Relaxed structures from a DFT study of interstitial H in WS2 (P63/mmc); 2H polytype, at the measured lattice

They can include metastable forms, forms that only their symmetry keeps from distorting, and reference structures, such as a clean host or a free molecule. Many lattices were held, and may come from another functional. Learned potentials proposed many of the starting structures, and made any amorphous part.

A supercell with the defect (1 H, 80 S and 40 W atoms, charge -1), relaxed in r2SCAN:
121
Lattice="6.306 -10.9223 0 3.153 0 12.323 -11.0355 -8.1917 0" pbc="T T T"
H -3.576 -10.683 0.439
S -4.582 -10.099 1.345
S -3.146 -18.208 1.536
S -4.721 -15.476 1.519
S -1.567 -15.489 1.521
S -3.134 -12.761 1.507
S 0.011 -12.755 1.515
S -6.316 -12.743 1.513
S 3.157 -12.747 1.516
S -7.846 -9.993 1.545
S -1.555 -10.023 1.504
S 1.584 -10.015 1.515
S 4.734 -10.014 1.519
S -6.304 -7.325 1.544
S -3.159 -7.275 1.513
S 0.003 -7.286 1.512
S 3.155 -7.28 1.518
S -4.732 -4.568 1.525
S -1.575 -4.554 1.518
S 1.585 -4.542 1.524
S 0.011 -1.822 1.521
W -4.713 -11.813 3.044
W -3.162 -9.129 3.044
W -4.729 -17.293 3.09
W -1.572 -17.296 3.103
W -6.299 -14.561 3.081
W -3.144 -14.572 3.091
W 0.003 -14.57 3.088
W -7.877 -11.815 3.094
W -1.567 -11.839 3.075
W 1.581 -11.835 3.083
W 4.733 -11.836 3.085
W -9.459 -9.106 3.102
W 0.01 -9.104 3.086
W 3.156 -9.103 3.084
W -4.742 -6.387 3.095
W -1.575 -6.379 3.079
W 1.575 -6.372 3.083
W -3.152 -3.644 3.084
W 0.001 -3.643 3.087
W -6.309 -9.101 3.173
S -6.294 -12.737 4.641
S -3.157 -12.734 4.636
S 0.003 -12.744 4.65
S -1.585 -10.013 4.635
S -3.151 -7.297 4.642
S -0.001 -7.284 4.649
S 3.157 -7.276 4.645
S -1.578 -4.56 4.647
S -3.158 -18.202 4.662
S -4.729 -15.47 4.654
S -1.573 -15.471 4.663
S 3.155 -12.746 4.65
S -7.899 -10.016 4.689
S -4.704 -10.028 4.65
S 1.581 -10.014 4.651
S 4.729 -10.014 4.652
S -6.309 -7.269 4.689
S -4.724 -4.558 4.653
S 1.58 -4.553 4.65
S -0.006 -1.826 4.658
S -1.579 -17.295 7.675
S -3.156 -14.567 7.669
S -0.001 -14.565 7.672
S 3.15 -14.561 7.674
S -4.735 -11.831 7.67
S -1.578 -11.833 7.666
S 1.575 -11.832 7.669
S 4.727 -11.831 7.675
S -6.307 -9.102 7.672
S -3.157 -9.1 7.67
S -0.001 -9.101 7.666
S 3.153 -9.1 7.672
S 6.305 -9.103 7.675
S -4.731 -6.37 7.673
S -1.582 -6.367 7.668
S 1.576 -6.365 7.669
S 4.728 -6.37 7.673
S -0.003 -3.638 7.675
S 3.152 -3.639 7.675
S 1.575 -0.909 7.677
W -1.579 -15.474 9.239
W 1.575 -15.472 9.241
W -3.158 -12.743 9.229
W -0.001 -12.741 9.237
W 3.149 -12.741 9.24
W -4.73 -10.012 9.239
W -1.579 -10.011 9.234
W 1.574 -10.012 9.236
W 4.727 -10.011 9.242
W 7.881 -10.012 9.244
W -6.307 -7.281 9.241
W -3.155 -7.281 9.239
W -0.003 -7.276 9.229
W 3.15 -7.279 9.238
W 6.304 -7.281 9.24
W -1.579 -4.55 9.241
W 1.575 -4.549 9.24
W 4.729 -4.549 9.241
W -0.002 -1.819 9.243
W 3.153 -1.82 9.242
S -1.577 -17.292 10.81
S -3.155 -14.56 10.804
S -0.003 -14.562 10.805
S 3.151 -14.561 10.809
S -4.727 -11.832 10.807
S -1.582 -11.835 10.796
S 1.568 -11.828 10.808
S 4.726 -11.831 10.809
S -6.305 -9.101 10.809
S -3.154 -9.101 10.803
S -0.001 -9.095 10.796
S 3.15 -9.099 10.805
S 6.304 -9.1 10.809
S -4.73 -6.37 10.809
S -1.577 -6.372 10.806
S 1.572 -6.371 10.804
S 4.728 -6.371 10.807
S -0.001 -3.64 10.808
S 3.152 -3.641 10.81
S 1.576 -0.91 10.81
